Relaxed point defects in Cu2BeSnSe4 (I-4)

Each is one defect in a periodic cell, named by the atoms that it adds and removes. Nearby atoms may have rearranged, and its site needn't be the most stable one. Unless it was free, the lattice is the bulk crystal's, which may come from another functional.

One interstitial Fe atom (Be6Cu12FeSe24Sn6, charge +2, atomic moments summing to 3.8 μB), loosely relaxed in r2SCAN:
49
Lattice="2.7966 -8.3898 -5.5078 2.7966 8.3898 -5.5078 8.3898 -2.7966 5.5078" pbc="T T T"
Cu 5.595 -2.793 -8.308
Cu 5.553 2.807 -8.277
Sn 8.163 -0.022 -8.234
Se 6.86 -4.172 -6.792
Se 4.371 -1.387 -6.781
Se 9.92 -1.338 -6.757
Se 4.32 4.202 -6.769
Se 6.793 1.469 -6.71
Be 5.558 -5.506 -5.607
Be 5.573 0.02 -5.501
Cu 2.807 2.803 -5.53
Cu 8.376 2.819 -5.494
Cu 8.341 -2.858 -5.432
Cu 2.928 -2.716 -5.429
Be 11.166 0.064 -5.395
Se 9.779 -4.357 -4.251
Se 12.565 -1.255 -4.265
Se 7.005 -1.228 -4.284
Se 4.169 1.258 -4.277
Se 6.977 4.347 -4.259
Se 4.14 6.835 -4.342
Se 6.982 -6.926 -4.214
Se 4.213 -4.37 -4.249
Se 9.731 1.281 -4.228
Fe 8.589 -8.369 -2.865
Sn 5.626 -2.789 -2.785
Cu 2.813 -0.006 -2.766
Sn 5.586 2.773 -2.776
Cu 8.417 -5.653 -2.727
Sn 11.181 -2.801 -2.749
Cu 8.366 -0.002 -2.738
Sn 11.166 2.81 -2.75
Se 7.125 -4.228 -1.269
Se 4.054 -1.418 -1.275
Se 9.647 -1.391 -1.253
Se 9.612 4.221 -1.261
Se 1.569 1.363 -1.23
Se 7.112 1.392 -1.235
Se 9.679 -6.952 -1.125
Be 8.488 -2.894 -0.113
Be 2.798 -2.809 -0.022
Cu 5.591 -0.045 -0.008
Be 8.369 2.812 -0.02
Se 9.802 -4.064 1.246
Se 7.019 -1.609 1.196
Se 9.816 1.57 1.188
Cu 5.572 -2.754 2.743
Sn 8.541 0.018 2.727
Cu 8.352 -2.778 5.479

One interstitial Fe atom (Be6Cu12FeSe24Sn6, charge +4, atomic moments summing to 2.1 μB), loosely relaxed in r2SCAN:
49
Lattice="2.7966 -8.3898 -5.5078 2.7966 8.3898 -5.5078 8.3898 -2.7966 5.5078" pbc="T T T"
Cu 5.587 -2.797 -8.282
Cu 5.567 2.803 -8.261
Sn 8.179 -0.019 -8.243
Se 6.868 -4.161 -6.778
Se 4.359 -1.403 -6.769
Se 9.923 -1.355 -6.768
Se 4.323 4.191 -6.77
Se 6.798 1.46 -6.703
Be 5.549 -5.498 -5.619
Be 5.572 0.004 -5.505
Cu 2.81 2.807 -5.522
Cu 8.379 2.811 -5.482
Cu 8.356 -2.831 -5.44
Cu 2.918 -2.715 -5.413
Be 11.173 0.052 -5.426
Se 9.762 -4.358 -4.259
Se 12.58 -1.252 -4.261
Se 7.012 -1.232 -4.261
Se 4.15 1.253 -4.272
Se 6.986 4.348 -4.264
Se 4.124 6.833 -4.324
Se 6.999 -6.923 -4.212
Se 4.201 -4.365 -4.24
Se 9.73 1.267 -4.234
Fe 8.577 -8.36 -2.864
Sn 5.62 -2.791 -2.781
Sn 11.189 -2.815 -2.773
Cu 2.804 -0.008 -2.756
Sn 5.585 2.792 -2.784
Sn 11.156 2.809 -2.759
Cu 8.415 -5.634 -2.715
Cu 8.376 0.007 -2.716
Se 7.113 -4.238 -1.264
Se 4.053 -1.409 -1.274
Se 9.659 -1.39 -1.255
Se 9.629 4.232 -1.254
Se 1.568 1.369 -1.238
Se 7.101 1.392 -1.24
Se 9.689 -6.952 -1.139
Be 8.475 -2.893 -0.127
Cu 11.168 -11.153 -0.018
Be 2.794 -2.806 -0.031
Cu 5.597 -0.043 -0.02
Be 8.364 2.818 -0.042
Se 9.803 -4.061 1.245
Se 7.002 -1.612 1.194
Se 9.817 1.578 1.186
Cu 5.582 -2.775 2.749
Sn 8.53 0.003 2.708

One interstitial Fe atom (Be6Cu12FeSe24Sn6, atomic moments summing to 2.2 μB), loosely relaxed in r2SCAN:
49
Lattice="2.7966 -8.3898 -5.5078 2.7966 8.3898 -5.5078 8.3898 -2.7966 5.5078" pbc="T T T"
Cu 5.583 -2.73 -8.37
Se 6.834 -4.12 -6.865
Se 4.365 -1.384 -6.788
Se 6.942 1.364 -6.794
Se 4.367 4.164 -6.746
Se 10.037 -1.5 -6.522
Be 5.524 -5.478 -5.682
Be 5.649 0.011 -5.556
Cu 2.799 2.784 -5.511
Cu 8.386 2.791 -5.495
Cu 8.312 -2.923 -5.409
Cu 2.871 -2.681 -5.445
Be 11.198 -0.001 -5.323
Se 6.953 -6.692 -4.45
Se 4.179 -4.316 -4.3
Se 7.001 -1.259 -4.271
Se 4.221 1.238 -4.307
Se 4.216 6.884 -4.316
Se 9.802 -4.381 -4.222
Se 12.662 -1.25 -4.197
Se 9.737 1.255 -4.18
Se 7.005 4.346 -4.243
Sn 5.724 -8.416 -2.83
Cu 8.328 -5.716 -2.763
Sn 5.565 -2.778 -2.775
Sn 11.197 -2.789 -2.759
Cu 2.783 0.037 -2.799
Sn 5.593 2.784 -2.78
Fe 8.437 -8.443 -2.657
Cu 2.88 -5.589 -2.73
Cu 8.338 -0.005 -2.716
Sn 11.206 2.773 -2.728
Se 7.091 -4.233 -1.311
Se 4.01 -1.377 -1.281
Se 1.489 1.46 -1.343
Se 9.636 -1.408 -1.247
Se 7.11 1.404 -1.228
Se 9.681 4.191 -1.232
Se 9.535 -6.899 -1.044
Be 8.399 -2.879 -0.113
Be 2.799 -2.795 -0.004
Cu 0.024 0.045 -0.034
Be 8.402 2.799 -0.007
Cu 5.539 0.007 0.089
Se 6.918 -1.675 1.102
Se 9.754 -4.039 1.242
Se 9.789 1.543 1.212
Sn 8.292 0.041 2.667
Cu 5.629 -2.777 2.801

One interstitial Fe atom (Be6Cu12FeSe24Sn6, charge -2, atomic moments summing to 2.1 μB), loosely relaxed in r2SCAN:
49
Lattice="2.7966 -8.3898 -5.5078 2.7966 8.3898 -5.5078 8.3898 -2.7966 5.5078" pbc="T T T"
Cu 5.565 2.799 -8.284
Cu 5.735 -2.767 -8.188
Se 6.827 1.398 -6.784
Se 4.3 4.217 -6.805
Se 6.858 -4.174 -6.696
Se 4.417 -1.454 -6.742
Se 9.907 -1.343 -6.727
Cu 2.866 -2.753 -5.455
Cu 8.405 -2.783 -5.481
Be 5.576 -0.009 -5.525
Be 5.682 -5.576 -5.438
Se 12.652 -1.195 -4.389
Se 4.145 1.284 -4.404
Se 6.963 4.409 -4.403
Se 7.083 -6.884 -4.253
Se 9.842 -4.348 -4.331
Se 4.197 6.844 -4.29
Se 4.223 -4.357 -4.236
Se 6.998 -1.228 -4.249
Se 9.716 1.269 -4.246
Cu 2.794 0.081 -2.879
Sn 5.594 -8.378 -2.79
Cu 8.533 -5.654 -2.848
Sn 5.622 -2.805 -2.75
Cu 8.388 -0.018 -2.752
Sn 5.622 2.789 -2.786
Sn 11.232 -2.74 -2.747
Cu 8.215 5.555 -2.699
Se 7.182 -4.319 -1.381
Se 4.011 -1.345 -1.377
Se 9.642 4.246 -1.304
Se 9.598 -6.861 -1.103
Se 9.497 -1.375 -1.122
Se 1.763 1.323 -1.112
Se 7.271 1.345 -1.142
Cu 5.571 -5.574 -0.066
Be 8.29 -2.908 -0.053
Be 2.794 -2.735 -0.084
Cu 0.035 -0.001 -0.064
Cu 5.598 -0.029 -0.066
Be 8.384 -8.312 0.037
Cu 11.085 0.084 -0.008
Be 8.488 2.839 0.019
Fe 8.316 -0.056 0.563
Se 6.742 -1.818 1.048
Se 9.776 -4.021 1.215
Se 9.85 1.674 1.293
Sn 8.372 -5.564 2.703
Sn 8.266 -0.214 3.086

One interstitial Fe atom (Be6Cu12FeSe24Sn6, charge -4, atomic moments summing to 2.1 μB), loosely relaxed in r2SCAN:
49
Lattice="2.7966 -8.3898 -5.5078 2.7966 8.3898 -5.5078 8.3898 -2.7966 5.5078" pbc="T T T"
Cu 5.79 -2.832 -8.137
Se 4.344 4.237 -6.857
Se 6.92 -4.322 -6.768
Se 4.374 -1.512 -6.811
Se 6.772 1.403 -6.805
Se 9.846 -1.365 -6.734
Be 5.524 -0.086 -5.584
Be 5.677 -5.663 -5.502
Cu 2.836 -2.851 -5.529
Cu 8.338 -2.836 -5.515
Be 11.111 0.079 -5.501
Cu 8.332 2.795 -5.546
Se 4.124 1.295 -4.553
Se 12.638 -1.17 -4.496
Se 6.931 4.461 -4.461
Se 9.917 -4.276 -4.359
Se 4.282 -4.375 -4.317
Se 6.907 -1.288 -4.315
Se 7.111 -6.848 -4.238
Se 9.643 1.201 -4.207
Se 4.154 6.844 -4.246
Cu 8.524 -5.5 -2.955
Cu 2.855 0.127 -2.983
Cu 2.797 -5.567 -2.883
Sn 5.746 2.631 -2.86
Sn 5.582 -8.331 -2.796
Cu 8.2 -0.031 -2.83
Sn 11.223 -2.626 -2.703
Cu 8.158 5.54 -2.711
Sn 5.573 -2.816 -2.551
Sn 11.296 -8.205 -2.182
Se 3.927 -1.133 -1.27
Se 9.607 4.214 -1.338
Se 7.276 -4.411 -1.24
Se 1.782 1.19 -1.161
Se 9.364 -6.745 -1.109
Se 9.332 -1.366 -1.143
Se 7.324 1.242 -0.989
Cu 11.052 0.055 -0.154
Be 2.777 -2.63 -0.098
Be 8.5 2.809 0.03
Be 8.298 -2.934 0.052
Cu 5.666 -0.13 0.114
Fe 8.486 -0.036 0.76
Se 9.849 -4.042 1.23
Se 10.012 1.743 1.205
Se 6.948 -1.752 1.374
Sn 8.362 -5.588 2.657
Cu 8.385 -2.836 5.412

One interstitial Fe atom (Be6Cu12FeSe24Sn6, charge -3, atomic moments summing to 2.9 μB), loosely relaxed in r2SCAN:
49
Lattice="2.7966 -8.3898 -5.5078 2.7966 8.3898 -5.5078 8.3898 -2.7966 5.5078" pbc="T T T"
Cu 5.763 -2.796 -8.19
Se 6.799 1.371 -6.825
Se 4.286 4.169 -6.833
Se 6.954 -4.185 -6.719
Se 4.423 -1.525 -6.727
Se 9.878 -1.302 -6.726
Be 5.581 -0.095 -5.553
Be 5.732 -5.603 -5.497
Cu 2.856 -2.788 -5.439
Cu 8.439 -2.787 -5.445
Se 12.72 -1.132 -4.649
Se 4.168 1.271 -4.486
Se 7.145 -6.841 -4.257
Se 4.27 -4.369 -4.267
Se 6.934 4.358 -4.343
Se 4.198 6.819 -4.303
Se 10.01 -4.152 -4.221
Se 7.006 -1.241 -4.231
Se 9.684 1.255 -4.221
Cu 8.607 -5.528 -2.966
Cu 2.835 0.091 -2.975
Cu 2.747 -5.615 -2.88
Sn 5.607 -8.347 -2.835
Sn 5.626 2.688 -2.781
Sn 5.608 -2.811 -2.714
Cu 8.325 0.019 -2.718
Cu 8.249 5.607 -2.684
Sn 11.446 -2.467 -2.603
Se 7.176 -4.37 -1.396
Se 3.947 -1.36 -1.389
Se 9.631 4.213 -1.282
Se 9.536 -6.704 -1.152
Se 1.885 1.346 -1.212
Se 9.387 -1.37 -1.083
Se 7.23 1.37 -1.048
Cu 0.142 -0.029 -0.2
Cu 5.549 -5.593 -0.081
Be 8.231 -2.939 -0.056
Be 2.783 -2.785 -0.084
Cu 5.535 -0.06 -0.075
Be 8.386 -8.188 -0.032
Cu 11.036 0.079 -0.011
Be 8.497 2.868 0.131
Fe 8.32 -0.052 0.743
Se 6.689 -1.834 1.015
Se 9.744 -4.005 1.224
Se 9.814 1.625 1.381
Sn 8.358 -5.571 2.702
Sn 7.912 -0.537 3.406

One interstitial Fe atom (Be6Cu12FeSe24Sn6, charge -1, atomic moments summing to 2.9 μB), loosely relaxed in r2SCAN:
49
Lattice="2.7966 -8.3898 -5.5078 2.7966 8.3898 -5.5078 8.3898 -2.7966 5.5078" pbc="T T T"
Cu 5.579 2.79 -8.278
Cu 5.74 -2.755 -8.195
Se 6.829 1.396 -6.766
Se 4.329 4.206 -6.798
Se 6.847 -4.176 -6.703
Se 4.408 -1.464 -6.738
Se 9.906 -1.36 -6.721
Be 5.66 -5.59 -5.453
Cu 2.85 -2.767 -5.451
Cu 8.391 -2.784 -5.483
Be 5.58 -0.014 -5.516
Be 11.168 0.046 -5.454
Se 4.143 1.267 -4.376
Se 6.971 4.393 -4.372
Se 7.063 -6.892 -4.268
Se 9.818 -4.357 -4.324
Se 12.62 -1.223 -4.327
Se 4.205 6.856 -4.292
Se 4.216 -4.365 -4.243
Se 7.004 -1.229 -4.236
Se 9.717 1.255 -4.231
Sn 5.595 -8.373 -2.775
Cu 8.498 -5.659 -2.838
Sn 5.611 -2.81 -2.759
Sn 11.248 -2.819 -2.763
Cu 2.784 0.063 -2.842
Sn 5.572 2.81 -2.803
Cu 8.376 -0.004 -2.696
Cu 8.229 5.579 -2.714
Se 7.153 -4.314 -1.364
Se 4.021 -1.362 -1.36
Se 9.647 4.275 -1.315
Se 9.575 -1.424 -1.188
Se 7.201 1.395 -1.167
Se 9.581 -6.88 -1.092
Se 1.685 1.347 -1.137
Be 8.301 -2.926 -0.058
Be 2.803 -2.747 -0.067
Cu 5.615 -0.059 -0.054
Cu 5.57 -5.589 -0.035
Cu 0.018 0.009 -0.031
Cu 11.098 0.055 -0.024
Be 8.47 2.877 -0.019
Fe 8.35 -0.042 0.47
Se 6.808 -1.788 1.089
Se 9.769 -4.037 1.227
Se 9.911 1.731 1.197
Sn 8.375 -5.578 2.725
Sn 8.377 -0.014 3.013

One interstitial Fe atom (Be6Cu12FeSe24Sn6, charge +1, atomic moments summing to 2.9 μB), loosely relaxed in r2SCAN:
49
Lattice="2.7966 -8.3898 -5.5078 2.7966 8.3898 -5.5078 8.3898 -2.7966 5.5078" pbc="T T T"
Cu 5.599 -2.801 -8.287
Sn 8.213 -0.006 -8.26
Se 6.855 -4.181 -6.775
Se 4.376 -1.374 -6.784
Se 9.921 -1.337 -6.768
Se 4.32 4.205 -6.78
Se 6.799 1.463 -6.729
Be 5.583 -5.551 -5.554
Be 5.589 0.022 -5.502
Cu 8.36 -2.86 -5.443
Cu 2.928 -2.703 -5.436
Be 11.158 0.093 -5.421
Se 6.937 -6.888 -4.258
Se 4.207 -4.35 -4.26
Se 7.002 -1.242 -4.28
Se 12.558 -1.243 -4.287
Se 4.184 1.26 -4.278
Se 6.966 4.342 -4.261
Se 4.141 6.834 -4.322
Se 9.781 -4.369 -4.246
Se 9.71 1.277 -4.215
Fe 8.799 -8.418 -2.774
Cu 8.365 -5.697 -2.761
Cu 2.759 -5.581 -2.79
Sn 5.601 -2.783 -2.775
Sn 11.184 -2.798 -2.77
Cu 2.821 -0.008 -2.783
Sn 5.592 2.779 -2.761
Sn 11.155 2.814 -2.755
Cu 8.34 0.002 -2.724
Se 7.118 -4.221 -1.295
Se 4.039 -1.408 -1.272
Se 9.647 -1.397 -1.265
Se 9.611 4.212 -1.257
Se 1.588 1.364 -1.231
Se 7.097 1.388 -1.212
Se 9.619 -6.86 -1.086
Be 8.463 -2.878 -0.106
Cu 5.581 -5.563 0.003
Be 2.786 -2.803 -0.021
Cu 11.206 -0.011 -0.041
Be 8.38 2.795 -0.001
Cu 5.556 -0.028 0.053
Se 6.971 -1.647 1.12
Se 9.79 -4.052 1.246
Se 9.83 1.545 1.202
Cu 5.581 -2.754 2.734
Sn 8.541 -0.01 2.741
Cu 8.364 -2.779 5.476

One interstitial Fe atom (Be6Cu12FeSe24Sn6, charge +3, atomic moments summing to 2.9 μB), loosely relaxed in r2SCAN:
49
Lattice="2.7966 -8.3898 -5.5078 2.7966 8.3898 -5.5078 8.3898 -2.7966 5.5078" pbc="T T T"
Cu 5.599 -2.8 -8.281
Cu 5.561 2.802 -8.268
Sn 8.167 -0.017 -8.246
Se 6.866 -4.174 -6.777
Se 4.364 -1.39 -6.779
Se 9.916 -1.344 -6.767
Se 4.317 4.195 -6.772
Se 6.799 1.469 -6.704
Be 5.56 -5.515 -5.607
Be 5.577 0.017 -5.513
Cu 2.808 2.807 -5.523
Cu 8.379 2.823 -5.489
Cu 8.347 -2.849 -5.433
Cu 2.928 -2.715 -5.431
Be 11.166 0.064 -5.422
Se 9.775 -4.361 -4.256
Se 7.012 -1.227 -4.274
Se 12.57 -1.246 -4.268
Se 4.158 1.251 -4.274
Se 6.981 4.349 -4.258
Se 4.128 6.829 -4.33
Se 6.987 -6.92 -4.21
Se 4.204 -4.369 -4.249
Se 9.727 1.276 -4.233
Fe 8.582 -8.364 -2.859
Sn 5.617 -2.788 -2.788
Sn 11.184 -2.804 -2.769
Cu 2.81 -0.009 -2.756
Sn 5.585 2.775 -2.782
Cu 8.415 -5.633 -2.718
Cu 8.377 0.003 -2.725
Se 7.116 -4.226 -1.269
Se 4.054 -1.413 -1.268
Se 9.654 -1.388 -1.252
Se 9.62 4.222 -1.258
Se 1.564 1.355 -1.227
Se 7.108 1.386 -1.234
Se 9.683 -6.949 -1.136
Be 8.484 -2.892 -0.125
Cu 11.149 -11.166 -0.02
Be 2.796 -2.81 -0.035
Cu 5.591 -0.039 -0.007
Be 8.372 2.811 -0.035
Se 9.805 -4.061 1.242
Se 7.009 -1.609 1.199
Se 9.82 1.573 1.198
Sn 8.368 -5.577 2.747
Cu 5.577 -2.769 2.75
Sn 8.538 0.005 2.72
